Relaxed surfaces of B4C36Zr21Sc15 (P4/mmm)

Miller indices refer to the conventional cell with roughly a = 6.7 Å, c = 21.8 Å. A slab's termination, or an adsorbate's site, needn't be the most stable one. Unless it was free, the lattice is the bulk crystal's, which may come from another functional.

A (110) slab with F added as an adsorbate (B8C72FSc30Zr42), relaxed in r2SCAN with the first 76 atoms held:
153
Lattice="9.4049 0 0 0 21.9365 0 0 0 22.0783" pbc="T T F"
B 0 0 6.223
B 4.702 0 6.194
C 4.702 1.471 6.248
C 4.702 20.465 6.248
C 0 1.474 6.262
Sc 2.362 1.74 6.315
Sc 7.043 1.74 6.315
C 2.355 3.891 6.323
C 7.05 3.891 6.323
Zr 0 3.966 6.331
C 0 6.168 6.304
C 4.702 6.181 6.305
Sc 0 8.623 6.336
C 2.347 8.607 6.296
Sc 4.702 8.617 6.327
C 7.058 8.607 6.296
C 0 10.968 6.328
Zr 2.342 10.968 6.347
C 4.702 10.968 6.346
Zr 7.063 10.968 6.347
Sc 0 13.313 6.336
C 2.347 13.329 6.296
Sc 4.702 13.32 6.327
C 7.058 13.329 6.296
C 0 15.769 6.304
C 4.702 15.755 6.305
Zr 0 17.97 6.331
C 2.355 18.045 6.323
C 7.05 18.045 6.323
Sc 2.362 20.197 6.315
Sc 7.043 20.197 6.315
C 0 20.463 6.262
Zr 4.702 3.964 6.35
Zr 2.353 6.306 6.363
Zr 7.052 6.306 6.363
Zr 2.353 15.631 6.363
Zr 7.052 15.631 6.363
Zr 4.702 17.973 6.35
B 2.327 0 8.626
B 7.078 0 8.626
C 2.347 1.471 8.626
C 7.058 1.471 8.626
Zr 0 1.674 8.626
Sc 4.702 1.66 8.626
C 0 3.812 8.626
C 4.702 3.857 8.626
Zr 2.366 3.961 8.626
Zr 7.038 3.961 8.626
C 2.35 6.218 8.626
C 7.054 6.218 8.626
Zr 0 6.331 8.626
Zr 4.702 6.327 8.626
C 0 8.557 8.626
Sc 2.344 8.627 8.626
C 4.702 8.586 8.626
Sc 7.061 8.627 8.626
Sc 0 10.968 8.626
C 2.373 10.968 8.626
Zr 4.702 10.968 8.626
C 7.032 10.968 8.626
Sc 2.344 13.309 8.626
Sc 7.061 13.309 8.626
C 0 13.38 8.626
C 4.702 13.351 8.626
Zr 0 15.605 8.626
Zr 4.702 15.61 8.626
C 2.35 15.718 8.626
C 7.054 15.718 8.626
Zr 2.366 17.975 8.626
Zr 7.038 17.975 8.626
C 0 18.124 8.626
C 4.702 18.079 8.626
Zr 0 20.262 8.626
Sc 4.702 20.277 8.626
C 2.347 20.465 8.626
C 7.058 20.465 8.626
B 0 0 10.922
Sc 0 8.633 10.948
Sc 0 13.305 10.948
B 4.703 0.001 11.002
C 0 1.476 10.973
C 4.703 1.47 11.042
Sc 2.346 1.678 10.986
Sc 7.06 1.678 10.987
C 2.357 3.877 11.001
C 7.049 3.877 11.001
Zr 0 3.974 10.966
Zr 4.703 3.965 10.959
C 0 6.232 10.992
C 4.703 6.221 11
Zr 2.353 6.343 10.972
Zr 7.052 6.343 10.972
C 2.354 8.61 10.963
Sc 4.703 8.631 10.972
C 7.052 8.61 10.963
C 0 10.969 11.039
Zr 2.352 10.969 10.965
C 4.703 10.969 10.961
Zr 7.053 10.969 10.965
C 2.353 13.327 10.963
Sc 4.702 13.306 10.972
C 7.052 13.327 10.963
Zr 2.353 15.594 10.972
Zr 7.052 15.594 10.972
C 0 15.705 10.992
C 4.702 15.716 11
Zr 0 17.963 10.966
Zr 4.702 17.973 10.958
C 2.357 18.06 11.001
C 7.048 18.06 11.001
Sc 2.346 20.259 10.985
Sc 7.059 20.259 10.985
C 0 20.461 10.971
C 4.703 20.468 11.04
Zr 2.338 3.962 13.246
Zr 7.068 3.962 13.246
Zr 0.001 6.314 13.248
C 2.301 10.969 13.247
C 7.104 10.969 13.247
Zr 0 15.624 13.248
Zr 2.337 17.976 13.246
Zr 7.067 17.976 13.246
C 2.321 1.471 13.316
C 7.085 1.472 13.316
Sc 0 1.732 13.265
Zr 4.703 1.658 13.348
C 4.703 3.798 13.33
C 0 3.884 13.271
C 2.347 6.181 13.289
C 7.059 6.181 13.289
Zr 4.703 6.317 13.26
C 4.703 8.538 13.312
C 0.001 8.583 13.315
Sc 2.367 8.628 13.278
Sc 7.039 8.628 13.278
Zr 0 10.969 13.272
Sc 4.703 10.969 13.282
Sc 2.366 13.31 13.278
Sc 7.039 13.31 13.278
C 0 13.355 13.315
C 4.702 13.4 13.312
Zr 4.702 15.621 13.261
C 2.346 15.758 13.289
C 7.058 15.758 13.289
C 0 18.054 13.27
C 4.702 18.141 13.332
Sc 0 20.207 13.262
Zr 4.702 20.281 13.349
C 2.32 20.47 13.314
C 7.085 20.47 13.313
B 2.289 0.002 13.367
B 7.116 0.003 13.367
F 4.703 0.001 14.758
